Relaxed surfaces of NaTa2N8Si4 (Pnnm)

Miller indices refer to the conventional cell with roughly a = 5.1 Å, b = 21.2 Å, c = 3.0 Å. A slab's termination, or an adsorbate's site, needn't be the most stable one. Unless it was free, the lattice is the bulk crystal's, which may come from another functional.

A (010) slab with O added as an adsorbate (32 N, 4 Na, 1 O, 16 Si and 8 Ta atoms), relaxed in r2SCAN with the first 51 atoms held:
61
Lattice="5.8918 0 0 2.9271 5.1132 0 0 0 37.0694" pbc="T T F"
Na 5.834 5.091 6.34
N 1.444 0.819 8.195
N 4.358 0.818 8.198
N 2.89 3.384 8.24
N 5.837 3.403 8.195
Si 5.845 1.681 8.748
Si 2.898 1.693 8.807
Si 4.352 4.231 8.805
Si 7.319 4.231 8.807
N 5.85 1.684 10.443
N 2.899 1.677 10.486
N 4.371 4.243 10.483
N 7.305 4.239 10.486
Ta 4.374 2.532 11.734
Ta 7.318 2.535 11.746
Ta 8.779 5.095 11.734
Ta 5.839 5.094 11.759
N 2.905 1.688 13.036
N 5.844 1.68 12.998
N 4.359 4.235 13.001
N 7.318 4.239 13.036
Si 2.89 1.676 14.714
Si 5.853 1.685 14.663
Si 4.37 4.242 14.666
Si 7.3 4.232 14.714
N 1.413 0.82 15.279
N 4.389 0.837 15.318
N 2.907 3.393 15.322
N 5.823 3.375 15.279
Na 0 0 17.285
Na 4.41 2.556 17.285
N 4.43 4.276 19.247
N 2.997 1.737 19.291
N 5.912 1.72 19.251
N 7.406 4.294 19.291
Si 1.52 0.88 19.856
Si 4.449 0.871 19.906
Si 2.967 3.428 19.904
Si 5.928 3.438 19.856
N 1.504 0.869 21.534
N 5.911 3.431 21.534
N 4.457 0.876 21.572
N 2.978 3.435 21.568
Ta 0.036 0.025 22.835
Ta 2.983 0.022 22.824
Ta 1.497 2.576 22.811
Ta 4.449 2.575 22.835
N 1.511 0.88 24.083
N 4.451 0.873 24.126
N 2.965 3.427 24.086
N 5.924 3.431 24.083
Si 1.522 0.884 25.823
Si 2.964 3.427 25.847
Si 5.933 3.438 25.823
N 4.449 4.287 26.306
N 2.956 1.739 26.385
N 5.97 1.753 26.361
N 7.387 4.258 26.385
Si 4.46 0.878 26.951
O 4.585 0.95 28.519
Na 6.493 2.057 28.744

A (010) slab with O added as an adsorbate (32 N, 4 Na, 1 O, 16 Si and 8 Ta atoms), relaxed in r2SCAN with the first 51 atoms held:
61
Lattice="5.8918 0 0 2.9271 5.1132 0 0 0 37.0694" pbc="T T F"
Na 5.834 5.091 6.34
N 1.444 0.819 8.195
N 4.358 0.818 8.198
N 2.89 3.384 8.24
N 5.837 3.403 8.195
Si 5.845 1.681 8.748
Si 2.898 1.693 8.807
Si 4.352 4.231 8.805
Si 7.319 4.231 8.807
N 5.85 1.684 10.443
N 2.899 1.677 10.486
N 4.371 4.243 10.483
N 7.305 4.239 10.486
Ta 4.374 2.532 11.734
Ta 7.318 2.535 11.746
Ta 8.779 5.095 11.734
Ta 5.839 5.094 11.759
N 2.905 1.688 13.036
N 5.844 1.68 12.998
N 4.359 4.235 13.001
N 7.318 4.239 13.036
Si 2.89 1.676 14.714
Si 5.853 1.685 14.663
Si 4.37 4.242 14.666
Si 7.3 4.232 14.714
N 1.413 0.82 15.279
N 4.389 0.837 15.318
N 2.907 3.393 15.322
N 5.823 3.375 15.279
Na 0 0 17.285
Na 4.41 2.556 17.285
N 4.43 4.276 19.247
N 2.997 1.737 19.291
N 5.912 1.72 19.251
N 7.406 4.294 19.291
Si 1.52 0.88 19.856
Si 4.449 0.871 19.906
Si 2.967 3.428 19.904
Si 5.928 3.438 19.856
N 1.504 0.869 21.534
N 5.911 3.431 21.534
N 4.457 0.876 21.572
N 2.978 3.435 21.568
Ta 0.036 0.025 22.835
Ta 2.983 0.022 22.824
Ta 1.497 2.576 22.811
Ta 4.449 2.575 22.835
N 1.511 0.88 24.083
N 4.451 0.873 24.126
N 2.965 3.427 24.086
N 5.924 3.431 24.083
Si 1.503 0.887 25.84
Si 2.97 3.43 25.81
Si 5.926 3.42 25.84
N 4.443 4.284 26.305
N 5.946 1.74 26.387
N 2.944 1.76 26.389
N 7.399 4.238 26.389
Si 4.447 0.87 26.982
O 4.377 0.83 28.546
Na 2.106 2.929 28.588

A (010) slab with O added as an adsorbate (32 N, 4 Na, 1 O, 16 Si and 8 Ta atoms), relaxed in r2SCAN with the first 51 atoms held:
61
Lattice="5.8918 0 0 2.9271 5.1132 0 0 0 37.0694" pbc="T T F"
Na 5.834 5.091 6.34
N 1.444 0.819 8.195
N 4.358 0.818 8.198
N 2.89 3.384 8.24
N 5.837 3.403 8.195
Si 5.845 1.681 8.748
Si 2.898 1.693 8.807
Si 4.352 4.231 8.805
Si 7.319 4.231 8.807
N 5.85 1.684 10.443
N 2.899 1.677 10.486
N 4.371 4.243 10.483
N 7.305 4.239 10.486
Ta 4.374 2.532 11.734
Ta 7.318 2.535 11.746
Ta 8.779 5.095 11.734
Ta 5.839 5.094 11.759
N 2.905 1.688 13.036
N 5.844 1.68 12.998
N 4.359 4.235 13.001
N 7.318 4.239 13.036
Si 2.89 1.676 14.714
Si 5.853 1.685 14.663
Si 4.37 4.242 14.666
Si 7.3 4.232 14.714
N 1.413 0.82 15.279
N 4.389 0.837 15.318
N 2.907 3.393 15.322
N 5.823 3.375 15.279
Na 0 0 17.285
Na 4.41 2.556 17.285
N 4.43 4.276 19.247
N 2.997 1.737 19.291
N 5.912 1.72 19.251
N 7.406 4.294 19.291
Si 1.52 0.88 19.856
Si 4.449 0.871 19.906
Si 2.967 3.428 19.904
Si 5.928 3.438 19.856
N 1.504 0.869 21.534
N 5.911 3.431 21.534
N 4.457 0.876 21.572
N 2.978 3.435 21.568
Ta 0.036 0.025 22.835
Ta 2.983 0.022 22.824
Ta 1.497 2.576 22.811
Ta 4.449 2.575 22.835
N 1.511 0.88 24.083
N 4.451 0.873 24.126
N 2.965 3.427 24.086
N 5.924 3.431 24.083
Si 1.507 0.866 25.826
Si 2.968 3.442 25.85
Si 4.454 0.864 25.854
N 2.976 1.729 26.326
N 5.929 1.684 26.377
N 4.422 4.304 26.377
N 7.407 4.3 26.395
Si 5.914 3.433 26.964
O 5.899 3.295 28.532
Na 5.983 1.094 28.763

A (010) slab (32 N, 4 Na, 16 Si and 8 Ta atoms), relaxed in r2SCAN with the first 51 atoms held:
60
Lattice="5.8918 0 0 2.9271 5.1132 0 0 0 37.0694" pbc="T T F"
Na 5.834 5.091 6.34
N 1.444 0.819 8.195
N 4.358 0.818 8.198
N 2.89 3.384 8.24
N 5.837 3.403 8.195
Si 5.845 1.681 8.748
Si 2.898 1.693 8.807
Si 4.352 4.231 8.805
Si 7.319 4.231 8.807
N 5.85 1.684 10.443
N 2.899 1.677 10.486
N 4.371 4.243 10.483
N 7.305 4.239 10.486
Ta 4.374 2.532 11.734
Ta 7.318 2.535 11.746
Ta 8.779 5.095 11.734
Ta 5.839 5.094 11.759
N 2.905 1.688 13.036
N 5.844 1.68 12.998
N 4.359 4.235 13.001
N 7.318 4.239 13.036
Si 2.89 1.676 14.714
Si 5.853 1.685 14.663
Si 4.37 4.242 14.666
Si 7.3 4.232 14.714
N 1.413 0.82 15.279
N 4.389 0.837 15.318
N 2.907 3.393 15.322
N 5.823 3.375 15.279
Na 0 0 17.285
Na 4.41 2.556 17.285
N 4.43 4.276 19.247
N 2.997 1.737 19.291
N 5.912 1.72 19.251
N 7.406 4.294 19.291
Si 1.52 0.88 19.856
Si 4.449 0.871 19.906
Si 2.967 3.428 19.904
Si 5.928 3.438 19.856
N 1.504 0.869 21.534
N 5.911 3.431 21.534
N 4.457 0.876 21.572
N 2.978 3.435 21.568
Ta 0.036 0.025 22.835
Ta 2.983 0.022 22.824
Ta 1.497 2.576 22.811
Ta 4.449 2.575 22.835
N 1.511 0.88 24.083
N 4.451 0.873 24.126
N 2.965 3.427 24.086
N 5.924 3.431 24.083
Si 1.511 0.862 25.762
Si 4.455 0.875 25.821
Si 2.984 3.438 25.764
Si 5.908 3.439 25.762
N 4.445 4.285 26.331
N 2.965 1.737 26.376
N 5.942 1.737 26.372
N 7.39 4.267 26.376
Na 1.498 2.577 28.223
